Relaxed point defects in Pa3AsN4 (R-3m)

Each is one defect in a periodic cell, named by the atoms that it adds and removes. Nearby atoms may have rearranged, and its site needn't be the most stable one. Unless it was free, the lattice is the bulk crystal's, which may come from another functional.

One interstitial He atom (As7HeN28Pa21), relaxed in r2SCAN with the lattice free:
57
Lattice="-9.6891 -3.3564 0 7.7513 -6.7128 0 -23.2539 4.4752 9.9755" pbc="T T T"
Pa -3.874 -6.715 0.009
Pa 0.002 -6.712 0.007
Pa -5.809 -3.355 0.009
Pa 1.937 -3.354 0.009
N -3.874 -8.942 0.84
N -5.812 -5.593 0.835
N -1.94 -5.607 0.823
N 1.93 -5.583 0.823
N -7.735 -2.234 0.823
N -3.88 -2.241 0.84
N 0.008 -2.241 0.84
He -11.625 -4.475 1.864
N -7.753 -6.702 2.479
N -3.881 -6.72 2.479
N -5.801 -3.358 2.479
N -1.936 -3.413 2.486
N -13.613 -3.328 2.486
N -9.638 -3.327 2.486
N -7.749 0.001 2.471
Pa -9.679 -5.597 2.983
Pa -5.812 -5.593 2.986
Pa -1.936 -5.6 2.988
Pa -15.507 -2.234 2.988
Pa -11.626 -2.228 2.983
Pa -7.744 -2.233 2.988
Pa -3.881 -2.243 2.983
As -15.497 -4.475 5.003
As -11.625 -4.475 4.996
As -7.75 -4.478 4.998
As -21.316 -1.116 4.998
As -17.44 -1.115 5.003
As -13.56 -1.118 4.998
As -9.69 -1.122 5.003
Pa -21.314 -3.355 7.005
Pa -17.439 -3.356 7.016
Pa -13.561 -3.356 7.006
Pa -9.689 -3.357 7.006
Pa -23.252 0 7.005
Pa -19.377 0.002 7.006
Pa -15.5 0.001 7.005
N -17.441 -5.598 7.521
N -23.252 -2.237 7.518
N -19.379 -2.232 7.521
N -15.495 -2.237 7.521
N -11.625 -2.237 7.519
N -21.314 1.119 7.519
N -17.439 1.12 7.519
N -25.189 -3.365 9.156
N -21.307 -3.35 9.156
N -17.439 -3.356 9.159
N -27.126 0.001 9.159
N -23.26 0.004 9.156
N -19.377 -0.001 9.159
N -21.315 3.358 9.159
Pa -25.17 -5.583 9.974
Pa -19.395 -2.225 9.974
Pa -25.191 1.097 9.974
